Relaxed structures from a DFT study of AlMe2Cl adsorbed on bare wurtzite ZnO(10-10)

They can include metastable forms and reference structures, such as a clean host or a free molecule. Learned potentials proposed many of the starting structures, and made any amorphous part.

A slab (AlC2ClH6O64Zn64), relaxed in r2SCAN+rVV10 with the first 64 atoms held:
138
Lattice="12.9027 0 0 0 10.3924 0 0 0 30" pbc="T T F"
O 1.611 1.972 5
O 4.837 1.972 5
O 8.062 1.972 5
O 11.288 1.972 5
O 1.611 7.168 5
O 4.837 7.168 5
O 8.062 7.168 5
O 11.288 7.168 5
Zn 1.607 0.163 5.344
Zn 4.833 0.163 5.344
Zn 8.059 0.163 5.344
Zn 11.284 0.163 5.344
Zn 1.607 5.359 5.344
Zn 4.833 5.359 5.344
Zn 8.059 5.359 5.344
Zn 11.284 5.359 5.344
Zn 3.224 2.578 5.815
Zn 6.45 2.578 5.815
Zn 9.675 2.578 5.815
Zn 12.901 2.578 5.815
Zn 3.224 7.774 5.815
Zn 6.45 7.774 5.815
Zn 9.675 7.774 5.815
Zn 12.901 7.774 5.815
O 3.22 4.541 5.964
O 6.446 4.541 5.964
O 9.671 4.541 5.964
O 12.897 4.541 5.964
O 3.22 9.737 5.964
O 6.446 9.737 5.964
O 9.671 9.737 5.964
O 12.897 9.737 5.964
O 0.003 1.941 7.765
O 3.228 1.941 7.765
O 6.454 1.941 7.765
O 9.68 1.941 7.765
O 0.003 7.137 7.765
O 3.228 7.137 7.765
O 6.454 7.137 7.765
O 9.68 7.137 7.765
Zn -0.001 5.179 7.878
Zn 3.225 5.179 7.878
Zn 6.45 5.179 7.878
Zn 9.676 5.179 7.878
Zn -0.001 10.376 7.878
Zn 3.225 10.376 7.878
Zn 6.45 10.376 7.878
Zn 9.676 10.376 7.878
Zn 1.616 2.556 8.675
Zn 4.841 2.556 8.675
Zn 8.067 2.556 8.675
Zn 11.293 2.556 8.675
Zn 1.616 7.752 8.675
Zn 4.841 7.752 8.675
Zn 8.067 7.752 8.675
Zn 11.293 7.752 8.675
O 1.612 4.53 8.758
O 4.838 4.53 8.758
O 8.064 4.53 8.758
O 11.289 4.53 8.758
O 1.612 9.726 8.758
O 4.838 9.726 8.758
O 8.064 9.726 8.758
O 11.289 9.726 8.758
O 1.614 1.933 10.552
O 4.824 1.945 10.572
O 8.066 1.93 10.559
O 11.308 1.945 10.572
Zn 1.613 5.178 10.616
Zn 4.845 5.153 10.633
Zn 8.065 5.159 10.638
Zn 11.285 5.153 10.633
O 1.614 7.147 10.562
O 4.837 7.127 10.56
O 8.065 7.134 10.569
O 11.294 7.128 10.561
Zn 8.065 10.345 10.643
Zn 1.613 10.356 10.637
Zn 4.841 10.362 10.64
Zn 11.289 10.362 10.64
Zn 6.45 2.577 11.441
Zn 9.681 2.577 11.441
Zn 3.231 7.803 11.439
Zn 12.9 7.803 11.44
Zn 0.03 2.568 11.482
Zn 3.2 2.567 11.481
O 0.013 4.535 11.523
O 3.214 4.534 11.522
O 6.454 4.536 11.544
O 9.676 4.536 11.544
Zn 6.446 7.772 11.457
Zn 9.685 7.772 11.456
O 6.45 9.73 11.546
O 9.68 9.73 11.546
O 0 9.757 11.556
O 3.227 9.757 11.555
O 0.006 7.143 13.337
O 3.222 7.142 13.334
O 6.46 1.921 13.351
O 9.671 1.922 13.35
O 0.061 1.979 13.396
O 3.169 1.978 13.393
Zn 3.281 5.184 13.393
Zn 12.849 5.184 13.396
O 6.432 7.132 13.373
O 9.698 7.133 13.373
Zn 0.01 0 13.505
Zn 6.456 5.164 13.492
Zn 9.674 5.165 13.492
Zn 6.456 10.345 13.497
Zn 9.674 10.346 13.497
Zn 3.218 10.391 13.504
Zn 4.836 2.698 13.975
Zn 8.066 2.75 13.975
Zn 11.295 2.698 13.975
Zn 4.819 7.945 14.034
Zn 8.065 7.923 13.984
Zn 11.31 7.948 14.031
Zn 1.615 7.954 13.998
Zn 1.616 2.654 14.338
O 4.835 4.521 14.257
O 11.295 4.521 14.258
O 8.065 4.561 14.315
O 1.614 4.672 14.31
O 8.065 9.737 14.312
O 1.614 9.765 14.322
O 4.83 9.77 14.31
O 11.3 9.771 14.31
Al 1.619 5.137 16.064
H 11.96 5.63 16.198
H 4.173 5.681 16.161
H 0.02 7.124 16.293
H 3.182 7.157 16.284
C 3.255 6.099 16.583
C 12.876 6.067 16.602
Cl 1.638 2.892 16.657
H 3.366 6.124 17.672
H 12.782 6.1 17.693

A slab (AlC2ClH6O64Zn64), relaxed in r2SCAN+rVV10 with the first 64 atoms held:
138
Lattice="12.9027 0 0 0 10.3924 0 0 0 30" pbc="T T F"
O 1.611 1.972 5
O 4.837 1.972 5
O 8.062 1.972 5
O 11.288 1.972 5
O 1.611 7.168 5
O 4.837 7.168 5
O 8.062 7.168 5
O 11.288 7.168 5
Zn 1.607 0.163 5.344
Zn 4.833 0.163 5.344
Zn 8.059 0.163 5.344
Zn 11.284 0.163 5.344
Zn 1.607 5.359 5.344
Zn 4.833 5.359 5.344
Zn 8.059 5.359 5.344
Zn 11.284 5.359 5.344
Zn 3.224 2.578 5.815
Zn 6.45 2.578 5.815
Zn 9.675 2.578 5.815
Zn 12.901 2.578 5.815
Zn 3.224 7.774 5.815
Zn 6.45 7.774 5.815
Zn 9.675 7.774 5.815
Zn 12.901 7.774 5.815
O 3.22 4.541 5.964
O 6.446 4.541 5.964
O 9.671 4.541 5.964
O 12.897 4.541 5.964
O 3.22 9.737 5.964
O 6.446 9.737 5.964
O 9.671 9.737 5.964
O 12.897 9.737 5.964
O 0.003 1.941 7.765
O 3.228 1.941 7.765
O 6.454 1.941 7.765
O 9.68 1.941 7.765
O 0.003 7.137 7.765
O 3.228 7.137 7.765
O 6.454 7.137 7.765
O 9.68 7.137 7.765
Zn -0.001 5.179 7.878
Zn 3.225 5.179 7.878
Zn 6.45 5.179 7.878
Zn 9.676 5.179 7.878
Zn -0.001 10.376 7.878
Zn 3.225 10.376 7.878
Zn 6.45 10.376 7.878
Zn 9.676 10.376 7.878
Zn 1.616 2.556 8.675
Zn 4.841 2.556 8.675
Zn 8.067 2.556 8.675
Zn 11.293 2.556 8.675
Zn 1.616 7.752 8.675
Zn 4.841 7.752 8.675
Zn 8.067 7.752 8.675
Zn 11.293 7.752 8.675
O 1.612 4.53 8.758
O 4.838 4.53 8.758
O 8.064 4.53 8.758
O 11.289 4.53 8.758
O 1.612 9.726 8.758
O 4.838 9.726 8.758
O 8.064 9.726 8.758
O 11.289 9.726 8.758
O 1.614 1.937 10.562
O 4.861 1.939 10.57
O 8.066 1.936 10.554
O 11.268 1.939 10.572
Zn 1.614 5.157 10.642
Zn 4.831 5.152 10.638
Zn 8.065 5.154 10.638
Zn 11.298 5.152 10.638
O 1.615 7.133 10.565
O 4.829 7.129 10.556
O 8.066 7.134 10.565
O 11.301 7.13 10.556
Zn 1.614 10.355 10.636
Zn 4.845 10.36 10.639
Zn 8.065 10.367 10.619
Zn 11.284 10.361 10.638
Zn 3.236 2.583 11.441
Zn 12.894 2.583 11.44
Zn 6.438 7.762 11.432
Zn 9.692 7.763 11.432
Zn 6.481 2.595 11.481
Zn 9.649 2.593 11.487
O 6.447 4.552 11.535
O 9.682 4.551 11.536
Zn 0.004 7.777 11.454
Zn 3.226 7.777 11.456
O 3.23 9.737 11.537
O 12.9 9.737 11.538
O 0.003 4.541 11.551
O 3.224 4.541 11.552
O 6.472 9.724 11.551
O 9.658 9.726 11.553
O 6.417 7.126 13.346
O 9.712 7.126 13.348
Zn 6.434 0.012 13.429
Zn 9.698 0.012 13.432
O 0.002 1.95 13.354
O 3.225 1.95 13.354
O 6.5 1.952 13.368
O 9.626 1.953 13.379
O 3.238 7.141 13.371
O 12.896 7.14 13.368
Zn 6.447 5.129 13.487
Zn 9.681 5.129 13.488
Zn 3.235 5.17 13.504
Zn 12.896 5.17 13.502
Zn 0.019 10.38 13.478
Zn 3.21 10.38 13.477
Zn 8.064 7.801 13.933
Zn 4.863 2.724 13.985
Zn 11.268 2.727 13.984
Zn 1.614 2.776 13.972
Zn 1.615 7.939 13.986
Zn 4.834 7.965 14.029
Zn 11.298 7.964 14.02
O 4.837 4.541 14.311
O 11.293 4.543 14.31
O 1.614 4.585 14.316
O 8.064 4.573 14.289
O 1.614 9.755 14.308
O 4.846 9.794 14.261
O 11.286 9.791 14.262
Zn 8.06 2.696 14.355
O 8.067 9.679 14.362
Al 8.055 9.762 16.185
Cl 7.989 1.64 16.445
H 6.323 7.878 16.457
H 9.863 7.98 16.531
H 5.501 9.438 16.588
H 10.621 9.571 16.619
C 6.417 8.905 16.849
C 9.724 9.013 16.89
H 6.45 8.788 17.936
H 9.683 8.931 17.981

A slab (AlC2ClH6O64Zn64), relaxed in r2SCAN+rVV10 with the first 64 atoms held:
138
Lattice="12.9027 0 0 0 10.3924 0 0 0 30" pbc="T T F"
O 1.611 1.972 5
O 4.837 1.972 5
O 8.062 1.972 5
O 11.288 1.972 5
O 1.611 7.168 5
O 4.837 7.168 5
O 8.062 7.168 5
O 11.288 7.168 5
Zn 1.607 0.163 5.344
Zn 4.833 0.163 5.344
Zn 8.059 0.163 5.344
Zn 11.284 0.163 5.344
Zn 1.607 5.359 5.344
Zn 4.833 5.359 5.344
Zn 8.059 5.359 5.344
Zn 11.284 5.359 5.344
Zn 3.224 2.578 5.815
Zn 6.45 2.578 5.815
Zn 9.675 2.578 5.815
Zn 12.901 2.578 5.815
Zn 3.224 7.774 5.815
Zn 6.45 7.774 5.815
Zn 9.675 7.774 5.815
Zn 12.901 7.774 5.815
O 3.22 4.541 5.964
O 6.446 4.541 5.964
O 9.671 4.541 5.964
O 12.897 4.541 5.964
O 3.22 9.737 5.964
O 6.446 9.737 5.964
O 9.671 9.737 5.964
O 12.897 9.737 5.964
O 0.003 1.941 7.765
O 3.228 1.941 7.765
O 6.454 1.941 7.765
O 9.68 1.941 7.765
O 0.003 7.137 7.765
O 3.228 7.137 7.765
O 6.454 7.137 7.765
O 9.68 7.137 7.765
Zn -0.001 5.179 7.878
Zn 3.225 5.179 7.878
Zn 6.45 5.179 7.878
Zn 9.676 5.179 7.878
Zn -0.001 10.376 7.878
Zn 3.225 10.376 7.878
Zn 6.45 10.376 7.878
Zn 9.676 10.376 7.878
Zn 1.616 2.556 8.675
Zn 4.841 2.556 8.675
Zn 8.067 2.556 8.675
Zn 11.293 2.556 8.675
Zn 1.616 7.752 8.675
Zn 4.841 7.752 8.675
Zn 8.067 7.752 8.675
Zn 11.293 7.752 8.675
O 1.612 4.53 8.758
O 4.838 4.53 8.758
O 8.064 4.53 8.758
O 11.289 4.53 8.758
O 1.612 9.726 8.758
O 4.838 9.726 8.758
O 8.064 9.726 8.758
O 11.289 9.726 8.758
O 11.279 1.923 10.529
O 8.064 1.941 10.556
O 1.601 1.954 10.574
O 4.817 1.957 10.59
Zn 1.667 5.178 10.591
Zn 11.232 5.179 10.584
O 1.622 7.147 10.566
O 4.838 7.121 10.568
O 8.073 7.107 10.565
O 11.298 7.143 10.562
Zn 1.625 10.379 10.632
Zn 4.843 10.368 10.641
Zn 8.075 10.357 10.647
Zn 11.254 10.355 10.638
Zn 4.849 5.141 10.661
Zn 8.086 5.13 10.674
O 12.901 4.481 11.335
Zn 6.462 7.772 11.445
Zn 0.004 7.867 11.388
Zn 12.858 2.507 11.506
Zn 3.192 2.591 11.492
Zn 6.462 2.563 11.471
Zn 9.701 2.591 11.452
Zn 9.677 7.742 11.477
Zn 3.237 7.794 11.457
O 6.452 9.733 11.544
O 12.899 9.801 11.543
O 6.461 4.528 11.576
O 3.212 4.56 11.598
O 9.721 4.563 11.629
O 9.67 9.695 11.558
O 3.227 9.754 11.558
Zn 12.844 5.234 13.041
O 9.693 1.958 13.278
O 0.004 7.162 13.28
O 6.458 1.949 13.399
O 3.158 2.016 13.431
O 12.792 2.035 13.409
O 9.734 7.046 13.393
O 3.198 7.144 13.381
O 6.461 7.115 13.361
Zn 3.223 0.023 13.501
Zn 9.673 0.02 13.499
Zn 12.87 0.065 13.492
Zn 6.492 5.144 13.536
Zn 3.188 5.181 13.526
Zn 6.47 10.362 13.502
Zn 9.825 5.072 13.621
Zn 8.124 2.715 14.031
Zn 4.84 2.757 13.995
Zn 4.848 7.95 13.958
Zn 8.111 7.896 13.964
Zn 1.59 8.012 13.957
Zn 11.3 7.971 13.971
Zn 1.531 2.628 14.243
O 8.135 4.549 14.333
O 4.815 4.582 14.311
O 1.422 4.661 14.278
O 8.077 9.71 14.284
O 1.588 9.821 14.287
O 4.831 9.766 14.282
O 11.288 9.768 14.303
O 11.602 4.594 14.464
Zn 11.207 2.421 14.582
Al 0.131 4.768 15.557
H 9.328 1.758 16.245
C 10.367 2.104 16.333
H 12.775 7.231 16.317
Cl 0.822 2.837 16.516
C 0.137 6.274 16.785
H 10.911 1.319 16.862
H 10.364 3.006 16.948
H 1.119 6.41 17.248
H 12.325 6.132 17.601

A slab (AlC2ClH6O64Zn64), relaxed in r2SCAN+rVV10 with the first 64 atoms held:
138
Lattice="12.9027 0 0 0 10.3924 0 0 0 30" pbc="T T F"
O 1.611 1.972 5
O 4.837 1.972 5
O 8.062 1.972 5
O 11.288 1.972 5
O 1.611 7.168 5
O 4.837 7.168 5
O 8.062 7.168 5
O 11.288 7.168 5
Zn 1.607 0.163 5.344
Zn 4.833 0.163 5.344
Zn 8.059 0.163 5.344
Zn 11.284 0.163 5.344
Zn 1.607 5.359 5.344
Zn 4.833 5.359 5.344
Zn 8.059 5.359 5.344
Zn 11.284 5.359 5.344
Zn 3.224 2.578 5.815
Zn 6.45 2.578 5.815
Zn 9.675 2.578 5.815
Zn 12.901 2.578 5.815
Zn 3.224 7.774 5.815
Zn 6.45 7.774 5.815
Zn 9.675 7.774 5.815
Zn 12.901 7.774 5.815
O 3.22 4.541 5.964
O 6.446 4.541 5.964
O 9.671 4.541 5.964
O 12.897 4.541 5.964
O 3.22 9.737 5.964
O 6.446 9.737 5.964
O 9.671 9.737 5.964
O 12.897 9.737 5.964
O 0.003 1.941 7.765
O 3.228 1.941 7.765
O 6.454 1.941 7.765
O 9.68 1.941 7.765
O 0.003 7.137 7.765
O 3.228 7.137 7.765
O 6.454 7.137 7.765
O 9.68 7.137 7.765
Zn -0.001 5.179 7.878
Zn 3.225 5.179 7.878
Zn 6.45 5.179 7.878
Zn 9.676 5.179 7.878
Zn -0.001 10.376 7.878
Zn 3.225 10.376 7.878
Zn 6.45 10.376 7.878
Zn 9.676 10.376 7.878
Zn 1.616 2.556 8.675
Zn 4.841 2.556 8.675
Zn 8.067 2.556 8.675
Zn 11.293 2.556 8.675
Zn 1.616 7.752 8.675
Zn 4.841 7.752 8.675
Zn 8.067 7.752 8.675
Zn 11.293 7.752 8.675
O 1.612 4.53 8.758
O 4.838 4.53 8.758
O 8.064 4.53 8.758
O 11.289 4.53 8.758
O 1.612 9.726 8.758
O 4.838 9.726 8.758
O 8.064 9.726 8.758
O 11.289 9.726 8.758
O 4.81 7.118 10.527
O 1.623 1.916 10.572
O 4.842 1.948 10.552
O 8.08 1.943 10.551
O 11.267 1.934 10.586
Zn 1.623 5.159 10.647
Zn 4.79 5.154 10.634
Zn 8.088 5.181 10.629
Zn 11.298 5.154 10.643
O 1.625 7.139 10.56
O 11.291 7.141 10.575
O 8.06 7.154 10.579
Zn 4.791 10.38 10.588
Zn 8.111 10.374 10.595
Zn 1.637 10.332 10.674
Zn 11.294 10.35 10.662
Zn 6.466 2.693 11.364
Zn 9.678 7.786 11.449
O 6.453 9.658 11.358
Zn 3.236 2.544 11.496
Zn 0.003 2.569 11.45
Zn 9.654 2.586 11.514
O 0.005 4.531 11.545
O 9.682 4.547 11.549
O 6.447 4.63 11.518
Zn 6.391 7.686 11.477
Zn 0.021 7.765 11.462
Zn 3.249 7.792 11.474
O 3.213 4.501 11.56
O 0.005 9.729 11.576
O 3.272 9.764 11.633
O 9.656 9.753 11.616
Zn 6.382 0.061 13.049
O 6.46 1.97 13.184
O 3.271 7.162 13.309
O 0.004 1.923 13.374
O 3.287 1.866 13.414
O 9.598 1.956 13.443
O 0.018 7.138 13.385
O 6.335 7.207 13.409
O 9.657 7.172 13.386
Zn 9.646 0.007 13.541
Zn 0.016 5.157 13.499
Zn 3.237 5.205 13.5
Zn 6.429 5.207 13.481
Zn 9.662 5.16 13.497
Zn 0.04 10.346 13.539
Zn 3.362 10.289 13.621
Zn 8.009 7.879 13.945
Zn 1.659 2.714 13.969
Zn 4.899 2.727 14.037
Zn 11.276 2.737 13.974
Zn 1.675 7.906 14.013
Zn 11.31 7.951 13.981
Zn 7.962 2.721 14.23
O 1.629 4.529 14.287
O 4.841 4.546 14.29
O 8.039 4.589 14.275
O 11.287 4.559 14.283
O 1.68 9.737 14.332
O 7.874 9.774 14.333
O 11.264 9.77 14.317
O 5.145 9.846 14.482
Zn 4.784 7.613 14.607
Al 6.563 9.986 15.586
Cl 6.806 1.763 16.189
H 3.15 6.587 16.265
C 4.028 7.234 16.374
H 7.01 7.798 16.884
H 3.722 8.153 16.879
H 4.734 6.702 17.012
C 6.869 8.855 17.13
H 7.777 9.196 17.637
H 6.053 8.891 17.854

The free adsorbate (AlC2ClH6), relaxed in r2SCAN+rVV10:
10
AlC2ClH6
Al 0.003 -0.59 -0.01
C -1.732 0.27 -0.025
H -2.462 -0.292 -0.61
H -1.694 1.291 -0.41
H -2.131 0.329 0.993
C 1.725 0.295 -0.008
H 2.225 0.155 0.955
H 1.652 1.37 -0.186
H 2.395 -0.128 -0.761
Cl 0.018 -2.701 0.062
